Relaxed structures: Ag(001) on Pb-ended PbTiO3(100) (tetragonal perovskite structure)

The metal film is strained to fit the substrate, and the learned potential PET-MAD placed it. DFT then relaxed the substrate's upper half and the film's two nearest planes, with the rest of the film rigid.

The strained film alone (48 Ag atoms), relaxed in r2SCAN+rVV10:
48
Lattice="0 8.43 0 -11.6231 0 0 0 0 29.7424" pbc="T T F"
Ag -9.937 1.364 17.956
Ag -7.018 1.363 17.993
Ag -4.132 1.365 18.006
Ag -1.229 1.364 17.97
Ag -9.933 4.171 17.995
Ag -7.024 4.169 18.016
Ag -4.124 4.17 18.023
Ag -1.221 4.171 18.003
Ag -9.937 6.973 17.966
Ag -7.025 6.978 17.985
Ag -4.128 6.981 17.992
Ag -1.225 6.976 17.974
Ag -11.386 2.761 20.024
Ag -8.49 2.762 20.03
Ag -5.579 2.765 20.046
Ag -2.666 2.764 20.039
Ag -11.387 5.578 20.029
Ag -8.487 5.578 20.032
Ag -5.578 5.578 20.039
Ag -2.668 5.579 20.037
Ag -11.387 8.388 20.025
Ag -8.492 8.386 20.024
Ag -5.58 8.383 20.038
Ag -2.667 8.385 20.031
Ag -9.936 1.36 22.115
Ag -7.03 1.36 22.115
Ag -4.124 1.36 22.115
Ag -1.219 1.36 22.115
Ag -9.936 4.17 22.115
Ag -7.03 4.17 22.115
Ag -4.124 4.17 22.115
Ag -1.219 4.17 22.115
Ag -9.936 6.98 22.115
Ag -7.03 6.98 22.115
Ag -4.124 6.98 22.115
Ag -1.219 6.98 22.115
Ag -11.389 2.765 24.152
Ag -8.483 2.765 24.152
Ag -5.577 2.765 24.152
Ag -2.671 2.765 24.152
Ag -11.389 5.575 24.152
Ag -8.483 5.575 24.152
Ag -5.577 5.575 24.152
Ag -2.671 5.575 24.152
Ag -11.389 8.385 24.152
Ag -8.483 8.385 24.152
Ag -5.577 8.385 24.152
Ag -2.671 8.385 24.152

The substrate's slab alone (54 O, 18 Pb and 18 Ti atoms), relaxed in r2SCAN+rVV10:
90
Lattice="0 8.43 0 -11.6231 0 0 0 0 29.7424" pbc="T T F"
O -7.749 1.622 5.5
O -3.875 1.622 5.5
O 0 1.622 5.5
O -7.749 5.837 5.5
O -3.875 5.837 5.5
O 0 5.837 5.5
O -9.686 3.693 5.649
O -5.812 3.693 5.649
O -1.938 3.693 5.649
O -9.686 7.908 5.649
O -5.812 7.908 5.649
O -1.938 7.908 5.649
Ti -9.686 1.942 5.698
Ti -5.812 1.942 5.698
Ti -1.937 1.942 5.698
Ti -9.686 6.157 5.698
Ti -5.812 6.157 5.698
Ti -1.937 6.157 5.698
Pb -7.749 4.158 7.38
Pb -3.874 4.158 7.38
Pb 0 4.158 7.38
Pb -7.749 8.373 7.38
Pb -3.874 8.373 7.38
Pb 0 8.373 7.38
O -9.686 1.634 7.504
O -5.812 1.634 7.504
O -1.938 1.634 7.504
O -9.686 5.849 7.504
O -5.812 5.849 7.504
O -1.938 5.849 7.504
O -7.749 1.606 9.474
O -3.874 1.606 9.474
O 0 1.606 9.474
Ti -9.686 1.966 9.474
Ti -5.811 1.966 9.474
Ti -1.937 1.966 9.474
O -9.686 3.73 9.474
O -5.811 3.73 9.474
O -1.937 3.73 9.474
O -7.749 5.821 9.474
O -3.874 5.821 9.474
O 0 5.821 9.474
Ti -9.686 6.181 9.474
Ti -5.811 6.181 9.474
Ti -1.937 6.181 9.474
O -9.686 7.945 9.474
O -5.811 7.945 9.474
O -1.937 7.945 9.474
Pb -7.749 0.032 11.336
Pb -3.874 0.032 11.336
Pb 0 0.032 11.336
Pb -7.749 4.247 11.336
Pb -3.874 4.247 11.336
Pb 0 4.247 11.336
O -9.686 1.607 11.375
O -5.812 1.607 11.375
O -1.937 1.607 11.375
O -9.686 5.822 11.375
O -5.812 5.822 11.375
O -1.937 5.822 11.375
O -7.748 1.58 13.326
O -3.874 1.58 13.326
O 0 1.58 13.326
O -7.748 5.795 13.326
O -3.874 5.795 13.326
O 0 5.795 13.326
Ti -9.686 1.978 13.375
Ti -5.811 1.978 13.375
Ti -1.937 1.978 13.375
O -9.685 3.755 13.375
O -5.811 3.755 13.375
O -1.937 3.755 13.375
Ti -9.686 6.193 13.375
Ti -5.811 6.193 13.375
Ti -1.937 6.193 13.375
O -9.685 7.969 13.375
O -5.811 7.969 13.375
O -1.937 7.969 13.375
Pb -7.749 0.194 15.19
Pb -3.875 0.194 15.19
Pb 0 0.194 15.19
O -9.685 1.59 15.208
O -5.811 1.59 15.208
O -1.937 1.59 15.208
Pb -7.749 4.409 15.19
Pb -3.875 4.409 15.19
Pb 0 4.409 15.19
O -9.685 5.805 15.208
O -5.811 5.805 15.208
O -1.937 5.805 15.208

The strained film alone (48 Ag atoms), relaxed in r2SCAN+rVV10:
48
Lattice="0 8.43 0 -11.6231 0 0 0 0 29.7424" pbc="T T F"
Ag -9.948 1.382 17.436
Ag -7.042 1.382 17.436
Ag -4.137 1.382 17.436
Ag -1.231 1.382 17.436
Ag -9.948 4.192 17.436
Ag -7.042 4.192 17.436
Ag -4.137 4.192 17.436
Ag -1.231 4.192 17.436
Ag -9.948 7.002 17.436
Ag -7.042 7.002 17.436
Ag -4.137 7.002 17.436
Ag -1.231 7.002 17.436
Ag -11.4 2.786 19.491
Ag -8.494 2.786 19.491
Ag -5.589 2.786 19.491
Ag -2.683 2.786 19.491
Ag -11.4 5.596 19.491
Ag -8.494 5.596 19.491
Ag -5.589 5.596 19.491
Ag -2.683 5.596 19.491
Ag -11.4 8.406 19.491
Ag -8.494 8.406 19.491
Ag -5.589 8.406 19.491
Ag -2.683 8.406 19.491
Ag -9.947 1.381 21.592
Ag -7.042 1.381 21.592
Ag -4.136 1.381 21.592
Ag -1.23 1.381 21.592
Ag -9.947 4.191 21.592
Ag -7.042 4.191 21.592
Ag -4.136 4.191 21.592
Ag -1.23 4.191 21.592
Ag -9.947 7.001 21.592
Ag -7.042 7.001 21.592
Ag -4.136 7.001 21.592
Ag -1.23 7.001 21.592
Ag -11.4 2.786 23.63
Ag -8.495 2.786 23.63
Ag -5.589 2.786 23.63
Ag -2.683 2.786 23.63
Ag -11.4 5.596 23.63
Ag -8.495 5.596 23.63
Ag -5.589 5.596 23.63
Ag -2.683 5.596 23.63
Ag -11.4 8.406 23.63
Ag -8.495 8.406 23.63
Ag -5.589 8.406 23.63
Ag -2.683 8.406 23.63
